Relaxed crystal structures

Ag3InGa2Se6 (I-4), relaxed in HSE06+D3:
{"group": "I-4", "cell": {"a": 5.985, "c": 33.403}, "sites": [["Ag", "2a", 0, 0, 0], ["Ag", "2c", 0, 0.5, 0.25], ["Ag", "4e", 0, 0, 0.3361], ["Ag", "4f", 0, 0.5, 0.5802], ["In", "4e", 0, 0, 0.166], ["Ga", "2b", 0, 0, 0.5], ["Ga", "2d", 0, 0.5, 0.75], ["Ga", "4f", 0, 0.5, 0.0804], ["Se", "8g", 0.2188, 0.2509, 0.4599], ["Se", "8g", 0.2282, 0.2605, 0.1206], ["Se", "8g", 0.2331, 0.2657, 0.7905]]}

Au3InGa2Se6 (I-4), relaxed in HSE06+D3:
{"group": "I-4", "cell": {"a": 5.879, "c": 34.033}, "sites": [["Au", "2a", 0, 0, 0], ["Au", "2c", 0, 0.5, 0.25], ["Au", "4e", 0, 0, 0.3376], ["Au", "4f", 0, 0.5, 0.5795], ["In", "4e", 0, 0, 0.1669], ["Ga", "2b", 0, 0, 0.5], ["Ga", "2d", 0, 0.5, 0.75], ["Ga", "4f", 0, 0.5, 0.0809], ["Se", "8g", 0.2248, 0.2515, 0.4598], ["Se", "8g", 0.2339, 0.2574, 0.1207], ["Se", "8g", 0.2421, 0.2679, 0.7905]]}

Ag3InGa2S6 (I-4), relaxed in HSE06+D3:
{"group": "I-4", "cell": {"a": 5.737, "c": 31.792}, "sites": [["Ag", "2a", 0, 0, 0], ["Ag", "2c", 0, 0.5, 0.25], ["Ag", "4e", 0, 0, 0.3361], ["Ag", "4f", 0, 0.5, 0.5798], ["In", "4e", 0, 0, 0.1657], ["Ga", "2b", 0, 0, 0.5], ["Ga", "2d", 0, 0.5, 0.75], ["Ga", "4f", 0, 0.5, 0.0801], ["S", "8g", 0.2123, 0.251, 0.4601], ["S", "8g", 0.2227, 0.2617, 0.1202], ["S", "8g", 0.227, 0.2664, 0.7904]]}

Ag3InAl2Se6 (I-4), relaxed in HSE06+D3:
{"group": "I-4", "cell": {"a": 5.979, "c": 33.194}, "sites": [["Ag", "2a", 0, 0, 0], ["Ag", "2c", 0, 0.5, 0.25], ["Ag", "4e", 0, 0, 0.3364], ["Ag", "4f", 0, 0.5, 0.5793], ["In", "4e", 0, 0, 0.1659], ["Al", "2b", 0, 0, 0.5], ["Al", "2d", 0, 0.5, 0.75], ["Al", "4f", 0, 0.5, 0.0803], ["Se", "8g", 0.2134, 0.2515, 0.4601], ["Se", "8g", 0.2263, 0.2609, 0.12], ["Se", "8g", 0.2312, 0.2672, 0.7902]]}

Ag3InGa2Te6 (I-4), relaxed in HSE06+D3:
{"group": "I-4", "cell": {"a": 6.32, "c": 36.352}, "sites": [["Ag", "2a", 0, 0, 0], ["Ag", "2c", 0, 0.5, 0.25], ["Ag", "4e", 0, 0, 0.3355], ["Ag", "4f", 0, 0.5, 0.5808], ["In", "4e", 0, 0, 0.1661], ["Ga", "2b", 0, 0, 0.5], ["Ga", "2d", 0, 0.5, 0.75], ["Ga", "4f", 0, 0.5, 0.0809], ["Te", "8g", 0.2308, 0.2508, 0.4596], ["Te", "8g", 0.2392, 0.2595, 0.1213], ["Te", "8g", 0.2434, 0.264, 0.7906]]}

Ag3InAl2Te6 (I-4), relaxed in HSE06+D3:
{"group": "I-4", "cell": {"a": 6.325, "c": 36.271}, "sites": [["Ag", "2a", 0, 0, 0], ["Ag", "2c", 0, 0.5, 0.25], ["Ag", "4e", 0, 0, 0.3357], ["Ag", "4f", 0, 0.5, 0.5804], ["In", "4e", 0, 0, 0.1662], ["Al", "2b", 0, 0, 0.5], ["Al", "2d", 0, 0.5, 0.75], ["Al", "4f", 0, 0.5, 0.0811], ["Te", "8g", 0.228, 0.2512, 0.4597], ["Te", "8g", 0.2384, 0.2592, 0.1211], ["Te", "8g", 0.2427, 0.2645, 0.7904]]}
